Relaxed crystal structures

Ba4SrHf5O15 (R-3m), relaxed in r2SCAN:
{"group": "R-3m", "cell": {"a": 5.892, "c": 36.061}, "sites": [["Ba", "6c", 0, 0, 0.1999], ["Ba", "6c", 0, 0, 0.3996], ["Sr", "3a", 0, 0, 0], ["Hf", "3b", 0, 0, 0.5], ["Hf", "6c", 0, 0, 0.0995], ["Hf", "6c", 0, 0, 0.3003], ["O", "9e", 0.5, 0, 0], ["O", "18h", 0.1654, 0.8346, 0.9341], ["O", "18h", 0.1666, 0.8334, 0.1332]]}

Ba4SrZr5O15 (R-3m), relaxed in r2SCAN:
{"group": "R-3m", "cell": {"a": 5.932, "c": 36.305}, "sites": [["Ba", "6c", 0, 0, 0.1998], ["Ba", "6c", 0, 0, 0.3996], ["Sr", "3a", 0, 0, 0], ["Zr", "3b", 0, 0, 0.5], ["Zr", "6c", 0, 0, 0.0995], ["Zr", "6c", 0, 0, 0.3003], ["O", "9e", 0.5, 0, 0], ["O", "18h", 0.1654, 0.8346, 0.9341], ["O", "18h", 0.1666, 0.8334, 0.1332]]}

Ra4SrHf5O15 (R-3m), relaxed in r2SCAN:
{"group": "R-3m", "cell": {"a": 5.94, "c": 36.329}, "sites": [["Ra", "6c", 0, 0, 0.2], ["Ra", "6c", 0, 0, 0.3996], ["Sr", "3a", 0, 0, 0], ["Hf", "3b", 0, 0, 0.5], ["Hf", "6c", 0, 0, 0.0991], ["Hf", "6c", 0, 0, 0.3006], ["O", "9e", 0.5, 0, 0], ["O", "18h", 0.1646, 0.8354, 0.9346], ["O", "18h", 0.1666, 0.8334, 0.1331]]}

Ra4SrZr5O15 (R-3m), relaxed in r2SCAN:
{"group": "R-3m", "cell": {"a": 5.979, "c": 36.566}, "sites": [["Ra", "6c", 0, 0, 0.1999], ["Ra", "6c", 0, 0, 0.3995], ["Sr", "3a", 0, 0, 0], ["Zr", "3b", 0, 0, 0.5], ["Zr", "6c", 0, 0, 0.0991], ["Zr", "6c", 0, 0, 0.3006], ["O", "9e", 0.5, 0, 0], ["O", "18h", 0.1646, 0.8354, 0.9346], ["O", "18h", 0.1666, 0.8334, 0.1331]]}

Ra4CaHf5O15 (R-3m), relaxed in r2SCAN:
{"group": "R-3m", "cell": {"a": 5.934, "c": 36.237}, "sites": [["Ra", "6c", 0, 0, 0.1999], ["Ra", "6c", 0, 0, 0.3994], ["Ca", "3a", 0, 0, 0], ["Hf", "3b", 0, 0, 0.5], ["Hf", "6c", 0, 0, 0.0988], ["Hf", "6c", 0, 0, 0.3008], ["O", "9e", 0.5, 0, 0], ["O", "18h", 0.164, 0.836, 0.9351], ["O", "18h", 0.1665, 0.8335, 0.133]]}
